Relaxed structures from a DFT study of these cases:
- an O vacancy with added H near the interface of SiO2 on the polar faces of 4H-SiC
- an O vacancy near the interface of SiO2 on the polar faces of 4H-SiC

They can include metastable forms and reference structures, such as a clean host or a free molecule. Learned potentials proposed many of the starting structures, and made any amorphous part.

A periodic cell (C91H9O62Si120, net moment 1 μB), relaxed in r2SCAN:
282
Lattice="11.0972 0 0 -0.4268 11.089 0 -0.8096 0.6209 25.9901" pbc="T T T"
C 4.067 4.621 0.489
C 4.937 1.622 0.628
C 3.178 7.613 0.613
C 10.858 0.097 0.743
C 7.968 1.028 0.714
C 1.893 2.369 0.741
C 0.978 5.289 0.709
C 6.165 6.848 0.68
C 8.286 9.009 0.687
C 2.324 10.547 0.742
C 10.022 3.038 0.764
C 7.041 3.876 0.757
C 9.188 6.051 0.805
C 0.191 8.274 0.786
C 5.311 9.802 0.767
Si 3.633 2.885 1.218
Si 2.761 5.84 1.153
Si 6.603 2.16 1.327
Si 5.746 5.115 1.274
Si 7.86 7.306 1.338
Si 4.886 8.071 1.316
Si 1.903 8.805 1.327
Si 7.042 10.306 1.25
Si 4.041 11.029 1.343
Si 1.466 0.648 1.361
Si 0.613 3.566 1.363
Si 8.745 4.301 1.374
Si -0.218 6.571 1.42
Si 9.992 9.484 1.36
Si 9.641 1.351 1.474
C 3.631 2.883 3.145
C 2.762 5.828 3.108
C 1.48 0.653 3.241
C 6.606 2.135 3.215
C 0.631 3.594 3.243
C 8.747 4.339 3.246
C 5.74 5.096 3.176
C 7.886 7.303 3.219
C 4.89 8.056 3.2
C 1.917 8.79 3.215
C 10.012 9.506 3.241
C 7.046 10.296 3.172
C 4.046 11.021 3.223
C 9.614 1.372 3.309
C -0.209 6.556 3.272
Si 6.184 0.413 3.842
Si 3.197 1.163 3.839
Si 5.322 3.371 3.824
Si 2.353 4.11 3.804
Si 7.45 5.577 3.837
Si 4.461 6.325 3.806
Si 1.51 7.056 3.835
Si 6.604 8.556 3.82
Si 3.62 9.291 3.848
Si 0.222 1.88 3.901
Si 8.31 2.616 3.872
Si 10.458 4.828 3.874
Si 9.594 7.788 3.871
Si 0.632 10.011 3.862
Si 8.739 10.735 3.879
C 6.186 0.401 5.736
C 3.201 1.157 5.743
C 5.329 3.364 5.726
C 2.36 4.109 5.717
C 7.458 5.578 5.728
C 4.47 6.326 5.712
C 1.51 7.057 5.731
C 6.606 8.549 5.72
C 3.625 9.288 5.743
C 0.217 1.881 5.777
C 8.313 2.614 5.753
C 10.459 4.833 5.753
C 9.601 7.791 5.753
C 0.64 10.014 5.756
C 8.741 10.738 5.761
Si 5.746 5.094 6.346
Si 7.881 7.309 6.346
Si 1.499 0.653 6.388
Si 9.596 1.379 6.37
Si 6.602 2.121 6.362
Si 3.63 2.877 6.372
Si 0.657 3.612 6.366
Si 8.745 4.344 6.357
Si 2.78 5.828 6.368
Si -0.199 6.562 6.357
Si 4.902 8.05 6.356
Si 1.926 8.782 6.375
Si 10.03 9.516 6.381
Si 7.032 10.261 6.379
Si 4.054 11.01 6.375
C 9.599 1.376 8.242
C 6.601 2.112 8.246
C 0.665 3.613 8.245
C 8.752 4.341 8.234
C 5.746 5.096 8.23
C -0.191 6.566 8.233
C 7.883 7.313 8.221
C 1.501 0.655 8.278
C 3.635 2.87 8.273
C 2.78 5.826 8.268
C 4.907 8.047 8.252
C 1.929 8.781 8.266
C 10.036 9.52 8.263
C 7.036 10.263 8.271
C 4.055 11.006 8.273
Si 10.06 3.091 8.838
Si 7.014 3.844 8.826
Si 9.184 6.097 8.815
Si 7.896 0.903 8.9
Si 4.904 1.636 8.929
Si 1.931 2.385 8.913
Si 4.055 4.593 8.908
Si 1.074 5.331 8.9
Si 6.186 6.815 8.878
Si 3.21 7.55 8.906
Si 0.221 8.285 8.889
Si 8.324 9.025 8.881
Si 5.329 9.767 8.909
Si 2.353 10.507 8.906
Si -0.642 11.25 8.895
C 10.074 3.08 10.699
C 7.009 3.835 10.677
C 9.188 6.101 10.665
C 7.902 0.907 10.809
C 1.931 2.393 10.821
C 4.062 4.594 10.819
C 1.076 5.327 10.811
C 6.19 6.813 10.779
C 3.217 7.552 10.814
C 0.222 8.278 10.781
C 8.332 9.019 10.767
C 5.333 9.765 10.814
C 2.353 10.508 10.795
C -0.642 11.258 10.788
C 4.903 1.635 10.863
Si 8.755 4.338 11.097
Si 1.499 0.659 11.404
Si 9.61 1.409 11.438
Si 6.63 2.148 11.444
Si 0.626 3.606 11.446
Si 5.796 5.075 11.389
Si 2.788 5.828 11.45
Si -0.233 6.546 11.392
Si 7.91 7.281 11.378
Si 1.923 8.785 11.415
Si 10.041 9.524 11.385
Si 7.056 10.252 11.402
Si 3.623 2.885 11.495
Si 4.926 8.043 11.459
Si 4.052 10.983 11.481
C 8.764 4.324 12.823
C 1.505 0.662 13.264
C 5.84 5.063 13.277
C -0.26 6.519 13.298
C 7.93 7.249 13.279
C 1.907 8.783 13.293
C 10.051 9.54 13.257
C 7.088 10.223 13.264
C 9.608 1.436 13.415
C 6.65 2.173 13.376
C 0.587 3.61 13.399
C 2.807 5.844 13.358
C 4.944 8.037 13.409
C 4.044 10.961 13.415
C 3.605 2.906 13.462
Si 10.222 4.778 13.849
Si 7.663 5.42 13.8
Si 9.621 7.802 13.849
Si 6.249 0.382 13.883
Si 8.384 2.864 13.878
Si 4.577 6.28 13.932
Si 1.446 7.059 13.895
Si 6.694 8.504 13.948
Si 0.646 10.031 13.886
Si 8.762 10.758 13.907
Si 3.188 1.134 13.969
Si 0.247 1.859 13.984
Si 5.369 3.394 13.967
Si 2.263 4.183 14.039
Si 3.582 9.2 14.038
C 8.749 4.389 15.15
H 1.283 7.141 15.341
O 9.553 7.949 15.481
O 0.692 10.209 15.535
O 8.747 10.525 15.543
O 2.975 1.027 15.607
O 0.438 1.655 15.649
O 5.5 3.595 15.609
O 4.794 6.135 15.568
O 7.004 8.565 15.585
O 1.98 4.486 15.652
O 3.352 8.943 15.662
H 5.649 0.794 15.849
Si 8.5 9.019 16.122
Si 1.539 0.547 16.226
H 8.732 4.433 16.237
Si 5.158 4.877 16.54
H 10.318 1.784 17.053
Si 2.375 5.135 17.093
O 2.461 6.75 17.098
Si 3.064 8.258 17.122
Si 6.07 0.875 17.25
O 7.334 1.881 17.34
O 3.84 4.533 17.415
O 6.223 5.238 17.697
O 8.769 8.992 17.691
O 6.054 10.444 17.689
O 1.643 0.426 17.83
O 9.922 1.577 17.911
O 4.501 8.234 17.851
O 4.811 1.457 18.078
O 2.039 9.104 18.05
O 1.439 4.624 18.311
Si 8.531 2.205 18.389
O 8.66 3.819 18.584
Si 5.575 9.174 18.588
O 8.893 6.526 18.712
Si 8.37 8.047 18.936
Si 1.465 10.332 18.94
O 6.76 8.166 19.021
Si 5.792 5.12 19.297
Si 4.425 2.309 19.395
O 2.851 2.636 19.353
Si 8.619 5.142 19.523
O 5.329 3.605 19.604
Si 1.762 3.769 19.663
H 4.768 6.084 19.684
O 0.049 10.047 19.655
O 8.1 1.46 19.767
O 4.943 9.817 19.909
O 0.388 3.094 20.185
O 7.144 5.323 20.164
O 2.5 10.641 20.171
O 9.02 8.644 20.276
O 4.758 1.325 20.625
O 9.693 4.958 20.711
Si 4.022 10.829 20.739
Si 10.072 9.739 20.821
O 2.348 4.704 20.877
Si 8.622 1.192 21.272
Si -0.622 3.677 21.323
O 9.251 11.049 21.303
O 9.421 2.534 21.731
O 1.02 6.743 21.768
O -0.262 9.07 22.086
O 7.314 0.904 22.199
Si 1.595 5.285 22.193
O 4.522 10.569 22.263
O 0.341 4.266 22.513
Si 0.163 7.682 22.769
Si 5.604 11.486 23.076
O 9.94 6.831 23.21
O 2.505 5.515 23.513
O 5.198 1.54 23.823
O 8.838 4.455 24.083
O 1.121 7.946 24.054
O 4.098 3.692 24.197
O 9.773 2.02 24.298
O 5.075 5.979 24.29
O 3.932 8.166 24.253
O 6.675 8.239 24.256
O 2.406 10.118 24.324
O 8.714 10.36 24.315
O 6.171 10.652 24.325
O 0.004 11.218 24.317
O 2.605 1.585 24.356
Si 9.585 5.878 24.461
Si 3.672 5.168 24.591
Si 4.064 2.198 24.735
Si 5.321 7.501 24.802
Si 2.444 8.561 24.757
Si 7.324 9.654 24.826
Si 1.501 11.311 24.891
Si 9.637 11.612 24.869
Si 8.806 3.113 25.026
O 7.451 2.133 25.305
O -0.094 5.665 25.267
O 8.536 6.751 25.347
H 1.003 3 25.636
H 6.264 4.485 25.652
H -0.636 8.849 25.681
H 4.467 10.433 25.665

A periodic cell (C91H9O62Si120, net moment 1 μB), relaxed in r2SCAN:
282
Lattice="11.0972 0 0 -0.4268 11.089 0 -0.8096 0.6209 25.9901" pbc="T T T"
C 4.051 4.626 0.495
C 4.927 1.625 0.642
C 3.16 7.62 0.616
C 7.951 1.036 0.735
C 0.963 5.295 0.724
C 6.147 6.856 0.694
C 8.263 9.027 0.687
C 10.841 0.11 0.754
C 1.877 2.377 0.756
C 10.004 3.046 0.779
C 7.024 3.885 0.774
C 9.177 6.064 0.806
C 0.174 8.285 0.797
C 5.296 9.81 0.776
C 2.309 10.556 0.752
Si 3.619 2.891 1.228
Si 2.746 5.847 1.164
Si 6.588 2.171 1.347
Si 5.728 5.124 1.289
Si 7.844 7.318 1.341
Si 4.868 8.079 1.325
Si 1.887 8.814 1.336
Si 7.024 10.317 1.268
Si 1.45 0.657 1.373
Si 0.596 3.574 1.381
Si 8.73 4.314 1.385
Si -0.233 6.581 1.43
Si 9.972 9.497 1.367
Si 4.026 11.037 1.357
Si 9.625 1.361 1.491
C 2.745 5.84 3.125
C 6.588 2.15 3.236
C 3.614 2.896 3.16
C 5.722 5.109 3.193
C 7.869 7.316 3.228
C 4.872 8.069 3.213
C 1.899 8.802 3.227
C 7.027 10.309 3.191
C 4.029 11.033 3.238
C 1.461 0.666 3.256
C 9.595 1.387 3.328
C 0.611 3.607 3.261
C 8.729 4.355 3.261
C -0.227 6.569 3.286
C 9.992 9.519 3.253
Si 5.303 3.385 3.844
Si 2.334 4.123 3.821
Si 4.443 6.338 3.824
Si 6.586 8.568 3.835
Si 6.165 0.429 3.861
Si 3.179 1.177 3.853
Si 0.203 1.893 3.92
Si 8.292 2.632 3.891
Si 10.438 4.842 3.893
Si 7.432 5.593 3.854
Si 1.49 7.069 3.851
Si 9.575 7.802 3.885
Si 3.601 9.304 3.862
Si 0.613 10.024 3.875
Si 8.72 10.751 3.897
C 5.308 3.382 5.749
C 2.336 4.125 5.738
C 4.452 6.342 5.734
C 6.589 8.564 5.739
C 6.166 0.421 5.757
C 3.182 1.174 5.759
C 0.196 1.897 5.797
C 8.291 2.634 5.775
C 10.436 4.849 5.775
C 7.438 5.596 5.751
C 1.487 7.073 5.752
C 9.58 7.807 5.77
C 3.605 9.304 5.758
C 0.619 10.031 5.771
C 8.719 10.759 5.78
Si 1.481 0.671 6.403
Si 9.574 1.401 6.396
Si 6.581 2.143 6.391
Si 3.608 2.895 6.392
Si 0.631 3.628 6.39
Si 8.721 4.362 6.385
Si 5.729 5.11 6.373
Si 2.76 5.844 6.386
Si -0.225 6.577 6.38
Si 7.864 7.326 6.374
Si 4.882 8.068 6.375
Si 1.905 8.801 6.389
Si 10.006 9.534 6.394
Si 7.01 10.28 6.397
Si 4.034 11.027 6.392
C 1.484 0.678 8.294
C 9.574 1.404 8.274
C 6.578 2.138 8.282
C 3.61 2.893 8.296
C 0.634 3.631 8.273
C 8.725 4.36 8.265
C 5.732 5.112 8.264
C 2.76 5.845 8.286
C -0.222 6.582 8.263
C 7.866 7.333 8.258
C 4.886 8.071 8.272
C 1.908 8.805 8.28
C 10.009 9.542 8.274
C 7.009 10.286 8.288
C 4.034 11.026 8.29
Si 7.868 0.921 8.926
Si 1.905 2.411 8.936
Si 10.025 3.124 8.886
Si 7.002 3.865 8.884
Si 4.038 4.615 8.932
Si 1.053 5.35 8.917
Si 9.155 6.099 8.867
Si 6.161 6.837 8.9
Si 3.188 7.572 8.921
Si 0.197 8.31 8.894
Si 8.294 9.058 8.905
Si 5.306 9.793 8.933
Si 2.335 10.531 8.925
Si -0.66 11.272 8.899
Si 4.876 1.655 8.951
C 9.152 6.093 10.734
C 7.871 0.925 10.835
C 1.903 2.428 10.848
C 10.034 3.114 10.764
C 6.996 3.851 10.756
C 4.048 4.621 10.845
C 1.056 5.35 10.821
C 6.165 6.843 10.794
C 3.193 7.577 10.827
C 0.196 8.311 10.775
C 8.295 9.069 10.796
C 5.306 9.796 10.845
C 2.337 10.538 10.821
C -0.654 11.28 10.778
C 4.867 1.653 10.88
Si 8.723 4.34 11.28
Si 1.475 0.689 11.414
Si 9.598 1.407 11.436
Si 5.781 5.113 11.427
Si -0.246 6.58 11.381
Si 7.881 7.327 11.382
Si 1.897 8.811 11.421
Si 10.019 9.557 11.382
Si 6.583 2.145 11.477
Si 3.602 2.914 11.518
Si 0.596 3.642 11.485
Si 2.765 5.853 11.462
Si 4.9 8.072 11.476
Si 7.009 10.296 11.472
Si 4.03 11.009 11.525
C 8.717 4.289 13.067
C -0.259 6.581 13.246
C 7.91 7.334 13.244
C 10.032 9.572 13.244
C 1.477 0.701 13.27
C 5.835 5.125 13.315
C 1.882 8.815 13.294
C 9.607 1.397 13.357
C 6.577 2.143 13.399
C 2.781 5.872 13.366
C 4.919 8.074 13.419
C 7.009 10.299 13.378
C 3.596 2.941 13.481
C 0.554 3.661 13.453
C 4.017 10.99 13.485
Si 9.616 7.844 13.819
Si 8.323 2.666 13.883
Si 10.233 4.92 13.928
Si 7.659 5.573 13.88
Si 4.543 6.324 13.933
Si 1.424 7.095 13.886
Si 0.622 10.063 13.883
Si 8.744 10.763 13.915
Si 3.152 1.171 13.985
Si 0.21 1.887 13.99
Si 5.369 3.443 13.984
Si 6.672 8.544 13.967
Si 2.253 4.206 14.055
Si 3.547 9.223 14.053
Si 6.155 0.439 14.164
H 8.433 2.833 15.347
C 8.949 5.358 15.298
H 1.236 7.149 15.33
O 9.606 8.011 15.448
O 0.668 10.22 15.53
O 2.918 1.069 15.613
O 5.546 3.671 15.615
O 4.751 6.202 15.563
O 7.038 8.537 15.595
O 8.746 10.544 15.557
O 0.384 1.655 15.651
O 1.996 4.462 15.67
O 3.314 8.934 15.667
Si 8.529 9.027 16.119
Si 1.497 0.556 16.229
H 8.967 5.514 16.368
Si 5.181 4.966 16.528
Si 6.165 0.678 16.784
H 10.348 1.697 17.054
Si 2.379 5.119 17.105
O 2.357 6.732 17.088
Si 3.03 8.209 17.109
O 7.414 1.641 17.182
O 3.878 4.603 17.413
O 4.869 1.396 17.521
O 5.942 10.297 17.504
O 6.268 5.374 17.641
O 8.821 8.953 17.682
O 4.48 8.068 17.794
O 1.19 11.503 17.827
O 9.959 1.475 17.912
O 2.052 9.093 18.044
Si 8.522 2.08 18.281
O 1.492 4.543 18.327
O 8.629 3.714 18.376
Si 5.565 9.04 18.474
O 8.93 6.427 18.617
Si 4.604 2.161 18.938
Si 8.401 7.946 18.875
O 6.791 8.077 18.909
Si 1.461 10.315 18.926
O 3.056 2.589 19.169
O 5.579 3.406 19.188
Si 5.905 4.986 19.214
Si 8.699 4.996 19.374
Si 1.926 3.64 19.619
O 0.057 9.997 19.648
O 8.098 1.419 19.704
H 4.834 5.798 19.783
O 4.931 9.601 19.838
O 5.014 1.139 20.11
O 7.254 5.161 20.095
O 2.528 10.648 20.119
O 0.599 2.885 20.167
O 9.057 8.5 20.233
O 9.848 4.758 20.477
Si 4.099 10.768 20.555
Si 10.063 9.639 20.784
O 2.45 4.595 20.856
Si 8.634 1.129 21.198
Si -0.49 3.52 21.204
O 9.178 10.915 21.24
O 9.536 2.408 21.645
O 1.057 6.662 21.731
Si 1.645 5.199 22.139
O -0.255 8.99 22.052
O 4.534 10.685 22.115
O 7.334 0.945 22.168
O 0.388 4.178 22.423
Si 0.199 7.607 22.732
Si 5.612 11.512 23.015
O 9.974 6.762 23.186
O 2.51 5.446 23.49
O 5.192 1.529 23.808
O 1.151 7.901 24.018
O 8.817 4.456 24.099
O 4.144 3.689 24.23
O 6.148 10.626 24.245
O 9.747 2.03 24.301
O 5.056 5.991 24.297
O 3.933 8.192 24.261
O 6.675 8.229 24.281
O 2.373 10.116 24.325
O 8.698 10.375 24.325
O -0.011 11.24 24.326
O 2.609 1.59 24.368
Si 9.588 5.866 24.467
Si 3.667 5.158 24.594
Si 4.075 2.19 24.744
Si 5.309 7.508 24.815
Si 2.433 8.559 24.753
Si 7.303 9.667 24.818
Si 1.488 11.321 24.898
Si 9.62 11.627 24.877
Si 8.784 3.117 25.04
O 7.43 2.134 25.323
O -0.095 5.654 25.283
O 8.557 6.766 25.348
H 0.985 3.012 25.651
H 6.244 4.493 25.669
H -0.655 8.857 25.691
H 4.459 10.445 25.672

A periodic cell (C91H9O62Si120, charge +1), relaxed in r2SCAN:
282
Lattice="11.0972 0 0 -0.4268 11.089 0 -0.8096 0.6209 25.9901" pbc="T T T"
C 4.053 4.638 0.5
C 4.929 1.637 0.648
C 3.162 7.632 0.621
C 7.952 1.047 0.742
C 0.965 5.307 0.729
C 6.149 6.868 0.699
C 8.265 9.038 0.695
C 10.842 0.122 0.761
C 1.879 2.39 0.763
C 10.004 3.058 0.786
C 7.026 3.898 0.781
C 9.179 6.076 0.812
C 0.175 8.297 0.803
C 5.298 9.822 0.783
C 2.31 10.568 0.757
Si 3.621 2.904 1.23
Si 2.748 5.859 1.166
Si 5.73 5.136 1.291
Si 7.846 7.329 1.345
Si 4.87 8.091 1.328
Si 1.889 8.826 1.337
Si 7.026 10.329 1.272
Si 1.452 0.669 1.376
Si 6.589 2.183 1.35
Si 0.597 3.586 1.384
Si 8.731 4.326 1.389
Si -0.231 6.593 1.434
Si 9.973 9.509 1.371
Si 4.027 11.049 1.359
Si 9.626 1.374 1.496
C 2.747 5.852 3.132
C 6.59 2.163 3.243
C 3.616 2.909 3.167
C 5.724 5.121 3.2
C 7.871 7.328 3.235
C 4.874 8.08 3.22
C 1.901 8.814 3.232
C 7.029 10.322 3.199
C 4.031 11.046 3.244
C 1.463 0.68 3.262
C 9.596 1.401 3.336
C 0.612 3.619 3.269
C 8.73 4.367 3.269
C -0.226 6.581 3.293
C 9.993 9.532 3.26
Si 5.305 3.398 3.846
Si 2.334 4.135 3.823
Si 4.446 6.349 3.826
Si 6.589 8.58 3.837
Si 6.166 0.443 3.864
Si 3.18 1.189 3.853
Si 0.204 1.907 3.923
Si 8.293 2.645 3.896
Si 10.439 4.854 3.897
Si 7.434 5.605 3.858
Si 1.492 7.082 3.852
Si 9.577 7.814 3.886
Si 3.603 9.317 3.861
Si 0.615 10.037 3.874
Si 8.721 10.765 3.9
C 2.334 4.137 5.748
C 4.456 6.353 5.743
C 6.592 8.577 5.747
C 6.168 0.438 5.766
C 3.183 1.187 5.762
C 0.196 1.911 5.806
C 8.293 2.649 5.787
C 5.31 3.396 5.757
C 10.436 4.862 5.786
C 7.441 5.609 5.762
C 1.488 7.085 5.759
C 9.582 7.821 5.776
C 3.608 9.317 5.761
C 0.621 10.044 5.774
C 8.722 10.777 5.789
Si 1.483 0.683 6.4
Si 9.576 1.418 6.403
Si 6.583 2.16 6.397
Si 3.608 2.906 6.389
Si 0.629 3.639 6.396
Si 8.723 4.375 6.391
Si 5.733 5.12 6.378
Si 2.761 5.856 6.383
Si -0.225 6.591 6.382
Si 7.868 7.339 6.376
Si 4.884 8.082 6.371
Si 1.908 8.814 6.384
Si 10.009 9.549 6.39
Si 7.012 10.295 6.395
Si 4.035 11.041 6.389
C 1.486 0.69 8.296
C 9.576 1.425 8.294
C 6.581 2.159 8.301
C 3.61 2.904 8.297
C 0.627 3.641 8.293
C 8.726 4.375 8.284
C 5.739 5.12 8.283
C 2.762 5.857 8.287
C -0.224 6.595 8.275
C 7.871 7.344 8.271
C 4.887 8.085 8.273
C 1.911 8.818 8.279
C 10.011 9.559 8.273
C 7.01 10.301 8.29
C 4.037 11.04 8.292
Si 7.869 0.933 8.928
Si 4.876 1.668 8.948
Si 1.908 2.42 8.93
Si 10.015 3.147 8.912
Si 7.017 3.881 8.909
Si 4.036 4.624 8.925
Si 1.057 5.362 8.912
Si 9.154 6.106 8.878
Si 6.16 6.853 8.894
Si 3.189 7.585 8.914
Si 0.2 8.328 8.884
Si 8.298 9.078 8.894
Si 5.307 9.806 8.928
Si 2.338 10.544 8.92
Si -0.656 11.286 8.896
C 7.872 0.938 10.839
C 1.908 2.433 10.847
C 10.015 3.146 10.829
C 7.022 3.872 10.816
C 4.043 4.628 10.841
C 1.06 5.361 10.82
C 9.153 6.106 10.772
C 6.161 6.858 10.79
C 3.193 7.588 10.826
C 0.202 8.331 10.766
C 8.298 9.094 10.787
C 5.307 9.809 10.845
C 2.34 10.549 10.82
C -0.65 11.292 10.778
C 4.868 1.666 10.881
Si 7.874 7.365 11.35
Si 1.479 0.694 11.411
Si 9.598 1.405 11.437
Si 8.728 4.384 11.379
Si 5.763 5.129 11.403
Si -0.227 6.608 11.355
Si 1.902 8.826 11.414
Si 10.023 9.568 11.375
Si 6.579 2.146 11.479
Si 3.604 2.921 11.515
Si 0.616 3.646 11.468
Si 2.768 5.867 11.455
Si 4.895 8.088 11.47
Si 7.007 10.309 11.468
Si 4.03 11.019 11.524
C -0.239 6.608 13.218
C 7.901 7.377 13.208
C 10.038 9.56 13.242
C 1.48 0.703 13.268
C 9.62 1.365 13.348
C 8.71 4.259 13.295
C 5.797 5.132 13.293
C 1.885 8.826 13.291
C 6.559 2.127 13.393
C 0.589 3.645 13.438
C 2.778 5.88 13.365
C 4.912 8.085 13.415
C 7.007 10.309 13.377
C 3.604 2.945 13.487
C 4.011 10.992 13.487
Si 10.402 4.946 13.838
Si 7.515 5.687 13.773
Si 9.615 7.843 13.817
Si 8.294 2.526 13.919
Si 4.52 6.346 13.936
Si 1.442 7.118 13.887
Si 0.624 10.066 13.886
Si 8.75 10.735 13.917
Si 3.151 1.172 13.992
Si 0.214 1.871 13.994
Si 5.37 3.438 13.988
Si 6.652 8.571 13.965
Si 2.279 4.209 14.064
Si 3.543 9.232 14.06
Si 6.14 0.427 14.179
C 8.861 5.049 14.862
H 1.222 7.155 15.327
H 8.372 2.518 15.381
O 9.576 7.953 15.442
O 0.665 10.224 15.53
O 2.911 1.074 15.614
O 5.587 3.693 15.605
O 4.76 6.207 15.555
O 7.029 8.522 15.582
O 8.754 10.51 15.552
O 0.382 1.657 15.651
H 8.653 4.346 15.66
O 1.975 4.471 15.665
O 3.314 8.928 15.668
Si 8.523 8.995 16.123
Si 1.496 0.556 16.24
Si 5.184 4.975 16.53
Si 6.159 0.653 16.804
H 10.349 1.685 17.079
Si 2.373 5.118 17.11
O 2.355 6.73 17.075
Si 3.028 8.208 17.119
O 7.401 1.617 17.206
O 3.873 4.591 17.384
O 4.855 1.369 17.514
O 5.942 10.267 17.499
O 6.27 5.384 17.636
O 8.818 8.934 17.679
O 4.476 8.054 17.801
O 1.19 11.503 17.833
O 9.947 1.435 17.922
O 2.047 9.095 18.041
Si 8.519 2.063 18.295
O 8.643 3.702 18.324
O 1.494 4.536 18.328
Si 5.567 9.02 18.488
O 8.938 6.413 18.595
Si 4.607 2.148 18.933
Si 8.407 7.925 18.879
O 6.795 8.057 18.912
Si 1.461 10.313 18.937
O 5.596 3.389 19.14
O 3.067 2.592 19.161
Si 5.923 4.967 19.211
Si 8.72 4.977 19.342
Si 1.935 3.636 19.626
O 0.055 9.997 19.649
O 8.093 1.435 19.724
H 4.849 5.767 19.791
O 4.936 9.595 19.843
O 5.023 1.132 20.104
O 7.279 5.127 20.076
O 2.535 10.644 20.12
O 0.618 2.865 20.172
O 9.068 8.483 20.229
O 9.867 4.728 20.441
Si 4.106 10.764 20.563
Si 10.062 9.632 20.788
O 2.455 4.599 20.853
Si 8.636 1.127 21.215
Si -0.476 3.506 21.203
O 9.165 10.903 21.234
O 9.553 2.396 21.654
O 1.06 6.667 21.731
Si 1.649 5.205 22.139
O -0.252 8.992 22.054
O 4.54 10.688 22.119
O 7.337 0.949 22.182
O 0.393 4.18 22.416
Si 0.204 7.61 22.737
Si 5.613 11.517 23.027
O 9.979 6.767 23.189
O 2.513 5.45 23.49
O 5.189 1.535 23.812
O 1.158 7.907 24.02
O 8.816 4.468 24.105
O 4.153 3.7 24.237
O 9.747 2.042 24.308
O 5.058 6.003 24.301
O 3.938 8.207 24.266
O 6.68 8.238 24.287
O 2.373 10.129 24.329
O 8.698 10.387 24.331
O 6.146 10.634 24.259
O -0.011 11.252 24.331
O 2.608 1.605 24.375
Si 9.59 5.876 24.473
Si 3.671 5.168 24.596
Si 4.076 2.2 24.748
Si 5.312 7.52 24.818
Si 2.437 8.571 24.755
Si 7.306 9.676 24.825
Si 1.489 11.333 24.901
Si 9.62 11.639 24.882
Si 8.783 3.128 25.045
O 7.429 2.146 25.331
O -0.093 5.663 25.29
O 8.562 6.779 25.355
H 0.987 3.025 25.657
H 6.247 4.505 25.676
H -0.655 8.869 25.698
H 4.461 10.456 25.679
